Relaxed structures: WSe2 on PtS2

In the stack, the two sheets are strained by up to about 3% to share a cell.

The stack (Pt12S24Se26W13), relaxed in r2SCAN+rVV10:
75
Lattice="12.0656 0 0 -6.0328 10.4492 0 0 0 23.3142" pbc="T T F"
S 10.054 0 6.977
S 1.006 1.741 6.977
S 7.037 1.741 6.977
S -2.011 3.484 6.977
S 4.022 3.483 6.977
S 1.007 5.226 6.976
S 7.039 5.224 6.978
S -2.01 6.965 6.976
S 4.021 6.966 6.977
S -5.028 8.707 6.977
S 1.004 8.708 6.976
S -2.01 10.448 6.976
Pt 0 -0.001 8.245
Pt 6.032 0 8.247
Pt 3.017 1.741 8.247
Pt 9.048 1.743 8.246
Pt 0.001 3.484 8.245
Pt 6.033 3.483 8.249
Pt -3.016 5.225 8.248
Pt 3.017 5.225 8.248
Pt 0.001 6.966 8.247
Pt 6.032 6.965 8.248
Pt -3.016 8.706 8.247
Pt 3.015 8.708 8.247
S 8.04 0.003 9.515
S -1.004 1.743 9.507
S 5.03 1.738 9.518
S 2.016 3.481 9.513
S 8.046 3.488 9.517
S -1.003 5.227 9.516
S 5.026 5.224 9.52
S 2.01 6.966 9.518
S 8.043 6.965 9.518
S -1.005 8.707 9.519
S 5.022 8.708 9.513
S -4.023 10.444 9.511
Se 2.167 0.711 13
Se 10.983 1.507 13.003
Se 7.733 2.309 12.994
Se 4.486 3.12 12.991
Se 1.234 3.923 12.997
Se -2.014 4.722 12.995
Se 6.807 5.528 12.991
Se 3.56 6.332 12.991
Se 0.309 7.136 12.991
Se -2.937 7.942 12.992
Se 5.884 8.744 12.998
Se 2.634 9.543 12.995
Se -0.617 10.352 12.991
W 0.31 0.17 14.65
W 9.126 0.972 14.649
W 5.878 1.777 14.646
W 2.631 2.584 14.648
W -0.619 3.386 14.649
W 8.198 4.188 14.647
W 4.951 4.993 14.646
W 1.702 5.798 14.646
W -1.546 6.6 14.645
W 7.272 7.404 14.646
W 4.024 8.207 14.647
W 0.774 9.011 14.645
W -2.473 9.815 14.646
Se 2.167 0.706 16.298
Se 10.983 1.51 16.3
Se 7.734 2.313 16.299
Se 4.487 3.117 16.298
Se 1.238 3.922 16.299
Se -2.01 4.725 16.299
Se 6.807 5.529 16.298
Se 3.558 6.332 16.298
Se 0.31 7.136 16.298
Se -2.938 7.94 16.298
Se 5.879 8.744 16.299
Se 2.63 9.547 16.299
Se -0.618 10.351 16.298
